Relaxed structures: Cmcm NiB(110) on P21/c Ca3WO6(10-1)

4 cells of NiB(110) on 1 of Ca3WO6(10-1), with [001] along [010]; the film is strained by +1.3% and −1.8% in the plane and +0.4% along its normal. The learned potential PET-MAD placed the film on the substrate, for up to three pairs of terminations. DFT then relaxed up to 6 Å on each side of the interface, with the rest of the substrate held and the rest of the film rigid, and the same atoms of each slab alone.

The interface (32 B, 21 Ca, 32 Ni, 42 O and 7 W atoms), relaxed in r2SCAN+rVV10:
134
Lattice="5.8114 0 0 0 7.9672 0 0 0 43.2" pbc="T T F"
O 4.679 3.481 6.583
O 1.676 3.552 7.19
O 0.28 5.779 7.552
W 0.022 3.929 7.852
Ca 3.292 2.327 8.122
Ca 5.709 7.863 8.193
Ca 2.484 5.66 8.379
O 5.578 2.057 8.582
O 3.703 7.559 9.035
O 4.195 4.346 9.069
O 1.029 4.245 9.678
O 1.217 7.358 9.916
O 2.586 1.754 10.213
Ca 5.485 5.728 10.696
Ca 0.319 2.082 10.786
W 2.876 7.927 10.789
Ca 2.878 3.923 10.901
O 3.211 6.125 11.372
O 4.505 0.484 11.633
O 4.776 3.496 12.031
O 1.89 0.329 12.375
O 1.604 3.344 12.646
O 0.311 5.707 12.925
Ca 3.253 1.875 13.472
W 0 3.916 13.564
Ca 0 7.899 13.564
Ca 2.558 5.956 13.656
O 5.5 2.125 14.203
O 4.208 4.488 14.481
O 3.922 7.502 14.752
O 1.016 4.33 15.134
O 1.302 7.344 15.405
O 2.595 1.74 15.684
Ca 5.464 5.876 16.231
Ca 2.906 3.933 16.323
W 2.906 7.916 16.323
Ca 0.348 1.99 16.415
O 3.217 6.125 16.962
O 4.51 0.521 17.24
O 4.796 3.536 17.511
O 1.89 0.363 17.893
O 1.604 3.378 18.165
O 0.311 5.741 18.443
Ca 3.253 1.909 18.99
W 0 3.95 19.082
Ca 0 7.933 19.082
Ca 2.558 5.99 19.174
O 5.5 2.159 19.721
O 4.208 4.522 19.999
O 3.922 7.536 20.27
O 1.066 4.415 20.59
O 1.281 7.461 20.974
O 2.634 1.741 21.281
Ca 5.443 5.95 21.672
Ca 2.9 3.917 21.779
Ca 0.337 1.811 21.935
W 2.935 7.908 21.894
O 3.136 6.082 22.429
O 4.6 0.305 22.741
O 4.996 3.766 22.662
O 2.006 0.348 23.55
O 1.781 3.543 23.778
O 0.26 5.803 23.871
W 5.777 3.94 24.307
O 5.539 2.1 24.575
Ca 2.608 5.735 24.619
Ca 0.041 7.888 24.681
Ca 3.101 1.98 24.875
O 4.206 4.158 25.337
O 0.995 4.674 25.99
Ni 1.34 3.271 27.208
Ni 4.147 3.448 27.192
B 1.077 5.423 27.178
Ni 4.052 7.414 27.237
Ni 1.357 7.425 27.296
B 1.297 1.407 27.729
B 4.173 1.415 27.659
B 2.672 6.111 27.7
B 4.197 5.418 27.76
B 5.618 2.396 27.997
B 5.604 6.417 27.967
B 2.763 2.396 28.094
Ni 5.614 0.464 28.844
Ni 2.706 4.463 28.926
Ni 5.672 4.49 28.859
Ni 2.738 0.531 28.951
Ni 1.24 2.471 29.723
Ni 4.216 2.481 29.697
Ni 1.268 6.477 29.718
Ni 4.173 6.464 29.702
B 1.27 4.453 30.432
B 4.181 4.455 30.43
B 1.267 0.45 30.451
B 4.184 0.459 30.455
B 2.725 1.426 30.828
B 5.632 1.403 30.822
B 2.723 5.416 30.811
B 5.631 5.404 30.8
Ni 2.729 3.382 31.585
Ni 5.628 3.38 31.598
Ni 2.731 7.362 31.593
Ni 5.621 7.356 31.601
Ni 1.272 1.406 32.391
Ni 4.177 1.406 32.391
Ni 1.272 5.389 32.391
Ni 4.177 5.389 32.391
B 1.269 3.361 33.15
B 4.174 3.361 33.15
B 1.269 7.345 33.15
B 4.174 7.345 33.15
B 2.722 0.341 33.528
B 5.628 0.341 33.528
B 2.722 4.324 33.528
B 5.628 4.324 33.528
Ni 2.723 2.312 34.258
Ni 5.629 2.312 34.258
Ni 2.723 6.295 34.258
Ni 5.629 6.295 34.258
Ni 1.271 0.281 35.059
Ni 4.177 0.281 35.059
Ni 1.271 4.265 35.059
Ni 4.177 4.265 35.059
B 1.269 2.358 35.973
B 4.174 2.358 35.973
B 1.269 6.342 35.973
B 4.174 6.342 35.973
B 2.721 3.324 36.262
B 5.626 3.324 36.262
B 2.721 7.308 36.262
B 5.626 7.308 36.262
Ni 2.722 1.307 36.707
Ni 5.628 1.307 36.707
Ni 2.722 5.291 36.707
Ni 5.628 5.291 36.707

The slab of P21/c Ca3WO6(10-1) alone (21 Ca, 42 O and 7 W atoms), relaxed in r2SCAN+rVV10:
70
Lattice="5.8114 0 0 0 7.9672 0 0 0 33.6" pbc="T T F"
O 4.679 3.481 7.061
O 1.676 3.552 7.668
O 0.28 5.779 8.03
W 0.022 3.929 8.33
Ca 3.292 2.327 8.6
Ca 5.709 7.863 8.671
Ca 2.484 5.66 8.857
O 5.578 2.057 9.06
O 4.195 4.346 9.547
O 3.703 7.559 9.514
O 1.029 4.245 10.156
O 1.217 7.358 10.394
O 2.586 1.754 10.691
Ca 5.485 5.728 11.174
Ca 0.319 2.082 11.264
W 2.876 7.927 11.267
Ca 2.878 3.923 11.379
O 3.211 6.125 11.85
O 4.505 0.484 12.111
O 4.776 3.496 12.509
O 1.89 0.329 12.853
O 1.604 3.344 13.124
O 0.311 5.707 13.403
Ca 3.253 1.875 13.95
W 0 3.916 14.042
Ca 0 7.899 14.042
Ca 2.558 5.956 14.134
O 5.5 2.125 14.681
O 4.208 4.488 14.959
O 3.922 7.502 15.23
O 1.016 4.33 15.612
O 1.302 7.344 15.883
O 2.595 1.74 16.162
Ca 5.464 5.876 16.709
Ca 2.906 3.933 16.801
W 2.906 7.916 16.801
Ca 0.348 1.99 16.893
O 3.217 6.125 17.44
O 4.51 0.521 17.718
O 4.796 3.536 17.989
O 1.89 0.363 18.371
O 1.604 3.378 18.642
O 0.311 5.741 18.921
Ca 3.253 1.909 19.468
W 0 3.95 19.56
Ca 0 7.933 19.56
Ca 2.558 5.99 19.652
O 5.5 2.159 20.199
O 4.208 4.522 20.477
O 3.922 7.536 20.748
O 1.034 4.368 21.097
O 1.303 7.378 21.484
O 2.599 1.738 21.748
Ca 2.934 3.941 22.222
Ca 5.487 5.781 22.334
W 2.932 7.903 22.332
Ca 0.333 2.133 22.438
O 3.218 6.112 22.913
O 4.587 0.506 23.218
O 4.786 3.623 23.437
O 2.086 0.318 24.077
O 1.628 3.529 24.053
O 0.232 5.805 24.533
Ca 3.329 2.2 24.741
Ca 0.093 7.952 24.943
Ca 2.511 5.53 25.01
W 5.784 3.934 25.266
O 5.553 2.084 25.542
O 4.129 4.302 25.927
O 1.114 4.397 26.541

The strained slab of Cmcm NiB(110) alone (32 B and 32 Ni atoms), relaxed in r2SCAN+rVV10:
64
Lattice="5.8114 0 0 0 7.9672 0 0 0 23.04" pbc="T T F"
Ni 1.214 3.38 6.79
Ni 4.118 3.38 6.79
Ni 1.213 7.364 6.79
Ni 4.119 7.364 6.79
B 1.212 1.368 7.232
B 4.12 1.368 7.232
B 1.212 5.352 7.232
B 4.12 5.352 7.232
B 2.666 2.289 7.422
B 5.572 2.295 7.433
B 2.666 6.273 7.423
B 5.572 6.279 7.432
Ni 2.666 0.44 8.408
Ni 5.572 0.439 8.408
Ni 2.666 4.424 8.408
Ni 5.572 4.423 8.408
Ni 1.213 2.402 9.252
Ni 4.12 2.402 9.252
Ni 1.213 6.385 9.252
Ni 4.12 6.385 9.252
B 1.214 0.381 9.97
B 4.119 0.381 9.97
B 1.214 4.364 9.97
B 4.119 4.364 9.97
B 2.666 1.337 10.338
B 5.572 1.336 10.339
B 2.666 5.32 10.338
B 5.572 5.32 10.339
Ni 2.666 3.299 11.135
Ni 5.572 3.299 11.135
Ni 2.666 7.283 11.135
Ni 5.572 7.283 11.135
Ni 1.215 1.328 11.918
Ni 4.121 1.328 11.918
Ni 1.215 5.311 11.918
Ni 4.121 5.311 11.918
B 1.212 3.283 12.676
B 4.118 3.283 12.676
B 1.212 7.267 12.676
B 4.118 7.267 12.676
B 2.665 0.263 13.054
B 5.571 0.263 13.054
B 2.665 4.246 13.054
B 5.571 4.246 13.054
Ni 2.666 2.234 13.785
Ni 5.572 2.234 13.785
Ni 2.666 6.217 13.785
Ni 5.572 6.217 13.785
Ni 1.214 0.203 14.585
Ni 4.12 0.203 14.585
Ni 1.214 4.187 14.585
Ni 4.12 4.187 14.585
B 1.212 2.28 15.499
B 4.117 2.28 15.499
B 1.212 6.264 15.499
B 4.117 6.264 15.499
B 2.664 3.246 15.788
B 5.569 3.246 15.788
B 2.664 7.23 15.788
B 5.569 7.23 15.788
Ni 2.665 1.229 16.233
Ni 5.571 1.229 16.233
Ni 2.665 5.213 16.233
Ni 5.571 5.213 16.233

The interface (32 B, 21 Ca, 32 Ni, 42 O and 7 W atoms), relaxed in r2SCAN+rVV10:
134
Lattice="5.8114 0 0 0 7.9672 0 0 0 43.2" pbc="T T F"
O 2.366 0.065 6.823
O 1.772 3.934 7.04
O 5.519 5.628 7.016
O 5.457 2.253 7.423
Ca 3.141 6.052 7.463
Ca 0.332 7.881 7.493
Ca 3.099 1.993 7.574
W 0.107 4.007 7.815
O 4.139 4.222 8.627
O 4.166 7.488 9.061
O 0.795 4.114 9.51
O 1.391 7.254 9.525
O 2.544 1.683 9.807
Ca 5.475 5.966 10.45
Ca 2.905 3.918 10.474
W 2.931 7.864 10.451
Ca 0.385 1.935 10.755
O 3.231 6.091 11.154
O 4.498 0.533 11.467
O 4.762 3.484 11.722
O 1.89 0.329 12.067
O 1.604 3.344 12.338
O 0.311 5.707 12.616
Ca 3.253 1.875 13.163
W 0 3.916 13.255
Ca 2.558 5.956 13.348
Ca 0 7.899 13.255
O 5.5 2.125 13.895
O 4.208 4.488 14.173
O 3.922 7.502 14.444
O 1.016 4.33 14.826
O 1.302 7.344 15.097
O 2.595 1.74 15.375
Ca 5.464 5.876 15.922
Ca 2.906 3.933 16.014
W 2.906 7.916 16.014
Ca 0.348 1.99 16.107
O 3.217 6.125 16.654
O 4.51 0.521 16.932
O 4.796 3.536 17.203
O 1.89 0.363 17.585
O 1.604 3.378 17.856
O 0.311 5.741 18.134
Ca 3.253 1.909 18.681
W 0 3.95 18.773
Ca 0 7.933 18.773
Ca 2.558 5.99 18.866
O 5.5 2.159 19.413
O 4.208 4.522 19.691
O 3.922 7.536 19.962
O 1.074 4.421 20.291
O 1.292 7.441 20.629
O 2.656 1.769 20.944
Ca 5.46 5.976 21.374
Ca 2.896 3.941 21.523
Ca 0.367 1.743 21.558
W 2.926 7.932 21.596
O 3.176 6.112 22.18
O 5.079 3.74 22.302
O 4.596 0.346 22.416
O 1.885 0.423 23.111
O 1.823 3.598 23.634
O 0.354 5.761 23.799
W 5.781 3.891 23.952
O 5.574 2.118 24.375
Ca 2.658 5.883 24.431
Ca 5.702 7.878 24.369
Ca 3.11 1.967 24.727
O 4.237 4.234 24.959
O 3.494 7.779 25.408
Ni 1.941 0.117 26.814
Ni 4.717 4.122 26.859
Ni 4.634 0.122 26.96
Ni 1.771 4.116 26.958
B 1.793 2.13 27.378
B 4.737 2.142 27.431
B 1.83 6.112 27.375
B 4.681 6.135 27.502
B 0.38 1.13 27.597
B 0.339 5.242 27.576
B 3.25 5.167 27.737
B 3.256 1.232 27.79
Ni 0.396 7.117 28.541
Ni 0.333 3.076 28.574
Ni 3.263 3.125 28.605
Ni 3.228 7.068 28.672
Ni 1.809 1.125 29.399
Ni 4.696 1.103 29.405
Ni 1.782 5.087 29.41
Ni 4.711 5.093 29.415
B 1.795 3.134 30.148
B 4.716 7.114 30.145
B 4.71 3.128 30.153
B 1.791 7.114 30.163
B 0.344 2.175 30.506
B 3.255 2.182 30.529
B 3.253 6.148 30.542
B 0.345 6.164 30.509
Ni 0.347 0.22 31.298
Ni 3.252 0.213 31.301
Ni 0.346 4.2 31.303
Ni 3.25 4.199 31.309
Ni 1.8 2.189 32.099
Ni 4.705 2.189 32.099
Ni 1.8 6.173 32.099
Ni 4.705 6.173 32.099
B 1.797 0.234 32.858
B 4.702 0.234 32.858
B 1.797 4.217 32.858
B 4.702 4.217 32.858
B 0.344 3.254 33.236
B 3.25 3.254 33.236
B 0.344 7.238 33.236
B 3.25 7.238 33.236
Ni 0.345 1.283 33.967
Ni 3.251 1.283 33.967
Ni 0.345 5.267 33.967
Ni 3.251 5.267 33.967
Ni 1.799 3.314 34.767
Ni 4.705 3.314 34.767
Ni 1.799 7.297 34.767
Ni 4.705 7.297 34.767
B 1.797 1.237 35.681
B 4.702 1.237 35.681
B 1.797 5.22 35.681
B 4.702 5.22 35.681
B 0.343 0.271 35.97
B 3.249 0.271 35.97
B 0.343 4.254 35.97
B 3.249 4.254 35.97
Ni 0.344 2.288 36.415
Ni 3.25 2.288 36.415
Ni 0.344 6.271 36.415
Ni 3.25 6.271 36.415

The slab of P21/c Ca3WO6(10-1) alone (21 Ca, 42 O and 7 W atoms), relaxed in r2SCAN+rVV10:
70
Lattice="5.8114 0 0 0 7.9672 0 0 0 32" pbc="T T F"
O 2.366 0.065 6.811
O 1.772 3.934 7.027
O 5.519 5.628 7.003
O 5.457 2.253 7.41
Ca 3.141 6.052 7.45
Ca 0.332 7.881 7.481
Ca 3.099 1.993 7.561
W 0.107 4.007 7.803
O 4.139 4.222 8.614
O 4.166 7.488 9.048
O 0.795 4.114 9.497
O 1.391 7.254 9.512
O 2.544 1.683 9.794
Ca 5.475 5.966 10.437
W 2.931 7.864 10.438
Ca 2.905 3.918 10.461
Ca 0.385 1.935 10.742
O 3.231 6.091 11.141
O 4.498 0.533 11.454
O 4.762 3.484 11.709
O 1.89 0.329 12.054
O 1.604 3.344 12.325
O 0.311 5.707 12.604
Ca 3.253 1.875 13.15
W 0 3.916 13.242
Ca 0 7.899 13.242
Ca 2.558 5.956 13.335
O 5.5 2.125 13.882
O 4.208 4.488 14.16
O 3.922 7.502 14.431
O 1.016 4.33 14.813
O 1.302 7.344 15.084
O 2.595 1.74 15.363
Ca 5.464 5.876 15.909
Ca 2.906 3.933 16.002
W 2.906 7.916 16.002
Ca 0.348 1.99 16.094
O 3.217 6.125 16.641
O 4.51 0.521 16.919
O 4.796 3.536 17.19
O 1.89 0.363 17.572
O 1.604 3.378 17.843
O 0.311 5.741 18.122
Ca 3.253 1.909 18.668
W 0 3.95 18.761
Ca 0 7.933 18.761
Ca 2.558 5.99 18.853
O 5.5 2.159 19.4
O 4.208 4.522 19.678
O 3.922 7.536 19.949
O 1.045 4.378 20.303
O 1.319 7.328 20.547
O 2.579 1.773 20.862
Ca 5.436 5.928 21.267
Ca 2.912 3.95 21.539
W 2.883 0.002 21.564
Ca 0.345 1.912 21.564
O 3.279 6.183 22.213
O 4.423 0.626 22.485
O 5.009 3.74 22.506
O 1.642 0.376 22.953
O 1.67 3.654 23.382
W 5.7 3.857 24.196
Ca 2.709 5.872 24.449
Ca 5.475 7.95 24.517
Ca 2.667 1.813 24.554
O 0.349 5.617 24.582
O 0.293 2.234 24.99
O 4.039 3.932 24.973
O 3.45 7.802 25.178
